Relaxed structures: Fm-3m Ag(111) on P63/mmc Co(0001)

3 cells of Ag(111) on 4 of Co(0001), with [11-2] along [11-20]; the film is strained by −1.4% and −1.4% in the plane and +1.2% along its normal. The learned potential PET-MAD placed the film on the substrate, for up to three pairs of terminations. DFT then relaxed up to 6 Å on each side of the interface, with the rest of the substrate held and the rest of the film rigid, and the same atoms of each slab alone.

The interface (Ag15Co24), relaxed in r2SCAN+rVV10:
39
Lattice="4.9325 0 0 -2.4663 4.2717 0 0 0 35.84" pbc="T T F"
Co 0 1.424 6.987
Co 2.466 1.424 6.987
Co -1.233 3.56 6.987
Co 1.233 3.56 6.987
Co 1.233 0.712 8.988
Co 3.699 0.712 8.988
Co 0 2.848 8.988
Co 2.466 2.848 8.988
Co 0 1.424 10.99
Co 2.466 1.424 10.99
Co -1.233 3.56 10.99
Co 1.233 3.56 10.99
Co 1.242 0.71 12.953
Co 3.705 0.709 12.954
Co 0.005 2.844 12.958
Co 2.472 2.84 12.953
Co -0.002 1.419 15.014
Co 2.466 1.42 15.038
Co -1.25 3.567 15.014
Co 1.238 3.563 15.014
Co -0.012 2.859 16.875
Co 1.231 0.715 16.985
Co 3.718 0.701 16.984
Co 2.462 2.833 16.982
Ag 2.538 1.322 19.329
Ag -2.393 4.169 19.33
Ag 0.082 2.734 19.41
Ag -0.737 1.319 21.736
Ag 1.742 2.751 21.736
Ag -0.736 4.181 21.732
Ag 0.922 1.343 24.116
Ag -1.544 2.766 24.116
Ag 0.922 4.19 24.116
Ag 2.568 1.338 26.492
Ag 0.102 2.762 26.492
Ag -2.364 4.186 26.492
Ag -0.721 1.341 28.882
Ag 1.746 2.765 28.882
Ag -0.721 4.189 28.882

The strained slab of Fm-3m Ag(111) alone (Ag15), relaxed in r2SCAN+rVV10:
15
Lattice="4.9325 0 0 -2.4663 4.2717 0 0 0 23.04" pbc="T T F"
Ag 2.554 1.326 6.752
Ag 0.087 2.75 6.755
Ag -2.38 4.172 6.751
Ag -0.732 1.326 9.149
Ag 1.735 2.752 9.149
Ag -0.731 4.176 9.148
Ag 0.914 1.327 11.523
Ag -1.553 2.751 11.523
Ag 0.914 4.175 11.523
Ag 2.559 1.323 13.899
Ag 0.093 2.747 13.899
Ag -2.373 4.171 13.899
Ag -0.729 1.326 16.289
Ag 1.737 2.75 16.289
Ag -0.729 4.174 16.289
